Relaxed surfaces of Mg2ZnWN4 (Pmn21)

Miller indices refer to the conventional cell with roughly a = 6.7 Å, b = 5.8 Å, c = 5.3 Å. A slab's termination, or an adsorbate's site, needn't be the most stable one. Unless it was free, the lattice is the bulk crystal's, which may come from another functional.

A (110) slab (12 Mg, 24 N, 6 W and 6 Zn atoms), relaxed in r2SCAN+rVV10:
48
Lattice="5.2619 0 0 0 8.7734 0 0 0 27.0363" pbc="T T F"
N 0.671 8.259 7.463
Zn 2.552 7.998 7.72
Mg 5.247 6.421 7.837
N 3.256 6.183 7.87
N 0.629 2.362 8.537
Mg 2.62 2.478 8.588
W 0.037 0.644 8.763
N 3.411 0.65 8.753
N 0.797 5.636 9.511
W 2.659 5.614 9.533
Mg 0.059 3.759 9.914
N 3.242 3.866 9.909
N 0.579 0.032 10.482
Mg 2.683 8.769 10.619
N 3.246 6.794 10.859
Zn 0.036 6.909 10.97
Zn 2.666 3.16 11.754
N 0.628 3.262 11.839
Mg 0.061 1.287 12.045
N 3.226 1.238 12.18
N 0.587 6.178 12.808
Mg 2.682 6.294 12.777
W 0.022 4.422 13.161
N 3.431 4.417 13.166
N 0.8 0.669 13.87
W 2.653 0.664 13.875
N 3.218 7.681 14.228
Mg 0.051 7.565 14.259
N 0.596 3.848 14.857
Mg 2.692 3.799 14.991
N 3.259 1.824 15.198
Zn 0.035 1.925 15.282
Zn 2.667 6.951 16.066
N 0.615 7.065 16.178
Mg 0.052 5.091 16.417
N 3.21 5.054 16.555
N 0.611 1.22 17.127
Mg 2.69 1.327 17.123
W 0.028 8.245 17.503
N 3.428 8.223 17.525
N 0.78 4.436 18.283
W 2.668 4.442 18.274
Mg 5.251 2.608 18.448
N 3.259 2.723 18.499
Mg 2.616 7.438 19.2
N 0.625 7.677 19.166
Zn 5.183 5.861 19.316
N 3.302 5.6 19.574

A (010) slab (8 Mg, 16 N, 4 W and 4 Zn atoms), relaxed in r2SCAN+rVV10:
32
Lattice="5.2619 0 0 0 6.6128 0 0 0 24.3214" pbc="T T F"
N 3.233 1.756 7.446
N 3.233 4.857 7.446
Mg 5.216 1.655 7.592
Mg 5.216 4.958 7.592
Zn 2.678 0 8.242
N 0.772 3.306 8.31
W 2.653 3.306 8.276
N 0.647 0 8.474
N 3.255 3.306 10.066
N 3.462 0 10.233
W 0.039 0 10.262
Zn 0.017 3.306 10.257
N 0.604 1.552 11.146
N 0.604 5.061 11.146
Mg 2.702 1.67 11.162
Mg 2.702 4.943 11.162
Mg 0.071 1.637 13.16
N 3.235 1.755 13.176
N 3.235 4.858 13.176
Mg 0.071 4.976 13.16
Zn 2.648 0 14.065
N 0.831 3.306 14.088
W 2.67 3.306 14.059
N 0.624 0 14.255
N 3.278 3.306 15.847
W 0.022 0 16.045
N 3.403 0 16.011
Zn 0.047 3.306 16.079
Mg 2.585 1.651 16.729
Mg 2.585 4.961 16.729
N 0.602 1.55 16.876
N 0.602 5.063 16.876

A (230) slab (28 Mg, 56 N, 14 W and 14 Zn atoms), relaxed in r2SCAN+rVV10:
112
Lattice="5.2619 0 0 0 22.9464 0 0 0 28.0182" pbc="T T F"
N 3.266 3.234 7.444
Mg 5.243 3.505 7.462
N 0.683 5.373 7.476
Zn 2.563 5.034 7.676
W 2.657 2.323 8.949
N 0.776 2.371 8.928
N 3.233 0.569 9.034
W 0.041 6.248 8.974
N 3.415 6.25 8.962
N 0.632 7.978 9.099
Mg 5.223 0.581 9.186
Mg 2.624 8.072 9.168
N 3.259 11.838 9.181
Mg 5.251 12.074 9.193
N 0.673 13.95 9.168
Zn 2.554 13.647 9.373
N 3.236 3.25 10.488
N 0.58 5.304 10.541
Zn 0.019 3.363 10.624
Zn 2.671 22.423 10.612
Mg 2.685 5.23 10.655
Mg 0.062 9.074 10.721
N 3.245 9.18 10.738
N 0.801 10.994 10.693
W 2.663 10.966 10.708
W 0.041 14.844 10.662
N 3.413 14.854 10.655
N 0.63 16.575 10.751
Mg 2.623 16.684 10.815
N 3.222 20.493 10.819
N 0.634 22.519 10.786
Mg 5.221 20.634 10.878
N 3.251 11.872 12.235
N 0.584 13.922 12.238
W 0.032 0.48 12.333
N 3.452 0.469 12.324
N 0.591 2.265 12.297
Mg 2.697 2.392 12.274
Mg 0.064 6.239 12.314
W 2.651 19.606 12.332
N 3.227 6.16 12.432
Zn 2.669 8.13 12.409
Zn 0.042 11.963 12.369
Mg 2.688 13.856 12.362
Mg 0.054 17.679 12.371
N 3.243 17.811 12.36
N 0.787 19.597 12.354
N 0.631 8.219 12.515
N 3.259 20.488 13.861
N 0.601 22.536 13.882
Mg 0.057 3.358 13.994
N 3.221 3.473 13.98
N 0.803 5.275 13.982
W 2.656 5.267 13.983
W 0.025 9.104 14.036
N 3.434 9.096 14.036
N 0.59 10.898 14.038
Mg 2.687 11.013 14.024
Mg 0.074 14.851 14.016
Zn 2.661 16.763 14.015
Zn 0.03 20.554 14.003
Mg 2.705 22.466 14.002
N 3.232 14.781 14.136
N 0.628 16.829 14.157
N 3.262 6.152 15.503
Zn 2.673 2.408 15.65
Zn 0.038 6.241 15.609
N 0.596 8.21 15.587
Mg 2.685 19.638 15.647
Mg 0.057 0.515 15.657
Mg 2.695 8.131 15.704
Mg 0.066 11.979 15.744
N 3.222 12.105 15.722
N 0.821 13.902 15.694
W 2.663 13.89 15.685
W 0.021 17.711 15.686
N 3.418 17.72 15.664
N 0.612 19.505 15.658
N 3.215 0.449 15.781
N 0.62 2.499 15.783
Mg 2.59 16.683 17.141
N 3.265 14.798 17.232
N 0.591 16.824 17.199
Mg 5.254 20.633 17.203
W 0.032 3.405 17.31
N 3.432 3.377 17.325
N 0.614 5.191 17.28
Mg 2.693 5.297 17.298
N 3.261 20.742 17.267
Mg 0.054 9.141 17.363
Zn 2.65 11.008 17.394
Zn 0.04 14.894 17.406
N 0.783 22.463 17.363
W 2.672 22.473 17.356
N 3.211 9.066 17.478
N 0.605 11.121 17.53
Zn 5.185 0.724 18.646
Mg 2.62 2.297 18.825
N 0.628 2.533 18.837
Mg 5.255 6.298 18.85
Mg 2.592 13.79 18.832
N 3.304 0.421 18.85
N 3.263 6.393 18.92
W 2.672 8.123 19.044
N 0.602 13.802 18.984
N 0.784 8.12 19.057
W 0.026 12.048 19.069
N 3.407 12 19.09
Zn 5.193 9.337 20.342
N 3.314 8.997 20.543
Mg 2.612 10.866 20.557
N 0.635 11.137 20.574

A (120) slab (16 Mg, 32 N, 8 W and 8 Zn atoms), relaxed in r2SCAN+rVV10:
64
Lattice="5.2619 0 0 0 14.4278 0 0 0 26.1735" pbc="T T F"
N 3.27 3.677 7.455
Mg 5.246 3.94 7.501
N 0.684 5.797 7.715
Zn 2.565 5.441 7.879
N 3.236 0.854 8.732
W 2.66 2.604 8.849
N 0.779 2.654 8.835
Mg 5.225 0.848 8.887
W 0.045 6.498 9.303
N 3.419 6.506 9.292
N 0.634 8.206 9.605
Mg 2.627 8.302 9.675
N 3.224 12.082 10.141
Mg 5.222 12.216 10.22
Zn 2.672 14.019 10.178
N 0.637 14.096 10.362
N 3.241 3.347 10.486
Zn 0.025 3.443 10.637
N 0.585 5.386 10.755
Mg 2.69 5.298 10.857
Mg 0.055 9.106 11.343
N 3.244 9.238 11.348
W 2.653 11.022 11.539
N 0.789 11.012 11.563
W 0.034 0.39 12.005
N 3.454 0.378 11.991
N 0.593 2.169 12.181
Mg 2.699 2.291 12.164
Mg 0.076 6.1 12.628
N 3.232 6.011 12.736
Zn 2.661 7.996 12.859
N 0.63 8.046 13.013
N 3.261 11.717 13.161
Zn 0.03 11.767 13.314
N 0.601 13.752 13.438
Mg 2.707 13.663 13.545
Mg 0.068 3.044 14.009
N 3.224 3.166 13.993
W 2.665 4.945 14.169
N 0.823 4.957 14.183
W 0.022 8.741 14.635
N 3.42 8.751 14.611
N 0.613 10.524 14.826
Mg 2.686 10.656 14.831
Mg 0.059 0.037 15.317
N 3.216 14.377 15.418
Zn 2.656 1.892 15.537
N 0.61 1.988 15.688
N 3.268 5.666 15.811
Zn 0.041 5.744 15.995
Mg 2.591 7.547 15.953
N 0.593 7.681 16.032
Mg 5.258 11.461 16.498
N 3.265 11.556 16.568
N 0.788 13.257 16.882
W 2.676 13.264 16.87
W 0.029 2.731 17.324
N 3.41 2.681 17.339
Mg 2.594 4.487 17.287
N 0.605 4.481 17.442
Zn 5.196 14.322 18.294
N 3.315 13.965 18.458
Mg 2.615 1.395 18.673
N 0.639 1.658 18.719
